Relaxed crystal structures

AuPb (P63/mmc), relaxed in r2SCAN:
{"group": "P6_3/mmc", "cell": {"a": 4.563, "c": 5.647}, "sites": [["Au", "2a", 0, 0, 0], ["Pb", "2c", "1/3", "2/3", 0.25]]}

Au2Pb (Fd-3m), relaxed in r2SCAN:
{"group": "Fd-3m", "origin": 2, "cell": {"a": 8.043}, "sites": [["Pb", "8a", 0.125, 0.125, 0.125], ["Au", "16d", 0.5, 0.5, 0.5]]}

AuPbBi (I4mm), relaxed in r2SCAN:
{"group": "I4mm", "cell": {"a": 3.523, "c": 12.87}, "sites": [["Au", "2a", 0, 0, 0], ["Pb", "2a", 0, 0, 0.3605], ["Bi", "2a", 0, 0, 0.6428]]}

AuPb2 (Fm-3m), relaxed in r2SCAN:
{"group": "Fm-3m", "cell": {"a": 6.973}, "sites": [["Au", "4a", 0, 0, 0], ["Pb", "8c", 0.25, 0.25, 0.25]]}

AuTlPb (F-43m), relaxed in PBEsol:
{"group": "F-43m", "cell": {"a": 6.849}, "sites": [["Au", "4a", 0, 0, 0], ["Pb", "4c", 0.25, 0.25, 0.25], ["Tl", "4d", 0.75, 0.75, 0.75]]}

Au2TlPb3 (P-4m2), relaxed in r2SCAN:
{"group": "P-4m2", "cell": {"a": 4.897, "c": 6.999}, "sites": [["Tl", "1a", 0, 0, 0], ["Pb", "1b", 0.5, 0.5, 0], ["Pb", "1c", 0.5, 0.5, 0.5], ["Pb", "1d", 0, 0, 0.5], ["Au", "2g", 0, 0.5, 0.2497]]}

Au2Pb3Bi (P-4m2), relaxed in r2SCAN:
{"group": "P-4m2", "cell": {"a": 4.963, "c": 6.929}, "sites": [["Bi", "1a", 0, 0, 0], ["Pb", "1b", 0.5, 0.5, 0], ["Pb", "1c", 0.5, 0.5, 0.5], ["Pb", "1d", 0, 0, 0.5], ["Au", "2g", 0, 0.5, 0.2506]]}

AuTlPb (Fmmm), relaxed in r2SCAN:
{"group": "Fmmm", "cell": {"a": 11.123, "b": 9.935, "c": 5.678}, "sites": [["Au", "8f", 0.25, 0.25, 0.25], ["Pb", "8g", 0.156, 0, 0], ["Tl", "8h", 0, 0.3395, 0]]}

Au2InPb3 (P-4m2), relaxed in r2SCAN:
{"group": "P-4m2", "cell": {"a": 4.845, "c": 6.958}, "sites": [["In", "1a", 0, 0, 0], ["Pb", "1b", 0.5, 0.5, 0], ["Pb", "1c", 0.5, 0.5, 0.5], ["Pb", "1d", 0, 0, 0.5], ["Au", "2g", 0, 0.5, 0.2369]]}

AuPbSn (F-43m), relaxed in PBEsol:
{"group": "F-43m", "cell": {"a": 6.798}, "sites": [["Au", "4a", 0, 0, 0], ["Pb", "4c", 0.25, 0.25, 0.25], ["Sn", "4d", 0.75, 0.75, 0.75]]}

Au2TlPb2Sn (P-4m2), relaxed in PBEsol:
{"group": "P-4m2", "cell": {"a": 4.809, "c": 6.864}, "sites": [["Tl", "1a", 0, 0, 0], ["Pb", "1b", 0.5, 0.5, 0], ["Sn", "1c", 0.5, 0.5, 0.5], ["Pb", "1d", 0, 0, 0.5], ["Au", "2g", 0, 0.5, 0.2619]]}

AuPbSn (R3m), relaxed in r2SCAN:
{"group": "R3m", "cell": {"a": 4.526, "c": 13.952}, "sites": [["Au", "3a", 0, 0, 0], ["Pb", "3a", 0, 0, 0.2298], ["Sn", "3a", 0, 0, 0.7363]]}

Au2TlPb (P-6m2), relaxed in PBEsol:
{"group": "P-6m2", "cell": {"a": 4.476, "c": 5.604}, "sites": [["Au", "2g", 0, 0, 0.2518], ["Pb", "1c", "1/3", "2/3", 0], ["Tl", "1f", "2/3", "1/3", 0.5]]}

Au2InPb2Bi (P-4m2), relaxed in r2SCAN:
{"group": "P-4m2", "cell": {"a": 4.875, "c": 6.937}, "sites": [["In", "1a", 0, 0, 0], ["Pb", "1b", 0.5, 0.5, 0], ["Pb", "1c", 0.5, 0.5, 0.5], ["Bi", "1d", 0, 0, 0.5], ["Au", "2g", 0, 0.5, 0.2323]]}
